Relaxed structures: P4/mmm FePt(001) on Cmc21 Bi2SiO5(100)

4 cells of FePt(001) on 1 of Bi2SiO5(100), with [010] along [001]; the film is strained by +0.2% and −2.6% in the plane and +1.3% along its normal. The learned potential PET-MAD placed the film on the substrate, for up to three pairs of terminations. DFT then relaxed up to 6 Å on each side of the interface, with the rest of the substrate held and the rest of the film rigid, and the same atoms of each slab alone.

The interface (12 Bi, 16 Fe, 30 O, 16 Pt and 6 Si atoms), relaxed in r2SCAN+rVV10:
80
Lattice="5.3101 0 0 0 5.467 0 0 0 50.4" pbc="T T F"
O 4.332 0.545 6.622
O 1.677 4.925 6.623
Bi 2.576 0.997 7.611
Bi 5.229 4.471 7.609
O 0.497 0.622 9.047
O 3.154 4.851 9.049
O 4.14 2.574 9.953
O 1.484 2.9 9.953
Si 0.269 1.761 10.165
Si 2.924 3.71 10.165
O 0.339 1.185 11.671
O 2.995 4.289 11.669
Bi 2.676 1.211 12.684
Bi 0.021 4.256 12.684
O 4.106 0.052 13.966
O 1.451 2.681 13.978
O 4.106 2.786 13.978
O 1.451 5.415 13.966
Bi 0.021 1.523 15.261
Bi 2.676 3.944 15.261
O 3.047 1.783 16.367
O 0.392 3.684 16.367
O 1.522 0.13 17.756
Si 2.939 0.979 17.756
Si 0.284 4.488 17.756
O 4.177 5.337 17.756
O 3.047 1.783 19.145
O 0.392 3.684 19.145
Bi 0.021 1.523 20.251
Bi 2.676 3.944 20.251
O 4.106 0.052 21.546
O 1.451 2.681 21.534
O 4.106 2.786 21.534
O 1.451 5.415 21.546
Bi 2.676 1.211 22.828
Bi 0.021 4.256 22.828
O 0.336 0.992 23.827
O 3.115 4.567 24.076
O 1.518 2.815 25.233
Si 0.283 1.711 25.266
O 4.144 2.502 25.381
Si 2.934 3.635 25.368
O 0.502 0.779 26.557
O 2.927 4.311 26.841
Bi 2.559 0.8 27.517
Bi 5.282 3.224 28.6
O 1.372 0.375 29.25
O 3.963 0.385 29.298
Fe 1.367 1.766 30.554
Fe 3.983 1.762 30.557
Fe 1.39 4.494 30.576
Fe 3.963 4.515 30.585
Pt 0.021 0.401 32.449
Pt 0.023 3.131 32.404
Pt 2.678 3.128 32.42
Pt 2.674 0.402 32.472
Fe 1.345 1.778 34.318
Fe 4.006 1.778 34.319
Fe 1.346 4.489 34.314
Fe 4.005 4.488 34.315
Pt 0.02 0.399 36.196
Pt 2.675 0.399 36.196
Pt 0.02 3.133 36.196
Pt 2.675 3.133 36.196
Fe 1.347 1.766 38.075
Fe 4.002 1.766 38.075
Fe 1.347 4.5 38.075
Fe 4.002 4.5 38.075
Pt 0.02 0.399 39.954
Pt 2.675 0.399 39.954
Pt 0.02 3.133 39.954
Pt 2.675 3.133 39.954
Fe 1.347 1.766 41.833
Fe 4.002 1.766 41.833
Fe 1.347 4.5 41.833
Fe 4.002 4.5 41.833
Pt 0.02 0.399 43.713
Pt 2.675 0.399 43.713
Pt 0.02 3.133 43.713
Pt 2.675 3.133 43.713

The strained slab of P4/mmm FePt(001) alone (16 Fe and 16 Pt atoms), relaxed in r2SCAN+rVV10:
32
Lattice="5.3101 0 0 0 5.467 0 0 0 26.88" pbc="T T F"
Fe 1.372 1.699 6.876
Fe 4.027 1.699 6.876
Fe 1.372 4.432 6.876
Fe 4.027 4.432 6.876
Pt 0.044 0.332 8.73
Pt 2.699 0.332 8.73
Pt 0.044 3.066 8.73
Pt 2.699 3.066 8.73
Fe 1.371 1.699 10.625
Fe 4.027 1.699 10.625
Fe 1.371 4.432 10.625
Fe 4.027 4.432 10.625
Pt 0.044 0.332 12.5
Pt 2.699 0.332 12.5
Pt 0.044 3.066 12.5
Pt 2.699 3.066 12.5
Fe 1.371 1.699 14.38
Fe 4.027 1.699 14.38
Fe 1.371 4.432 14.38
Fe 4.027 4.432 14.38
Pt 0.044 0.332 16.259
Pt 2.699 0.332 16.259
Pt 0.044 3.066 16.259
Pt 2.699 3.066 16.259
Fe 1.371 1.699 18.138
Fe 4.027 1.699 18.138
Fe 1.371 4.432 18.138
Fe 4.027 4.432 18.138
Pt 0.044 0.332 20.017
Pt 2.699 0.332 20.017
Pt 0.044 3.066 20.017
Pt 2.699 3.066 20.017
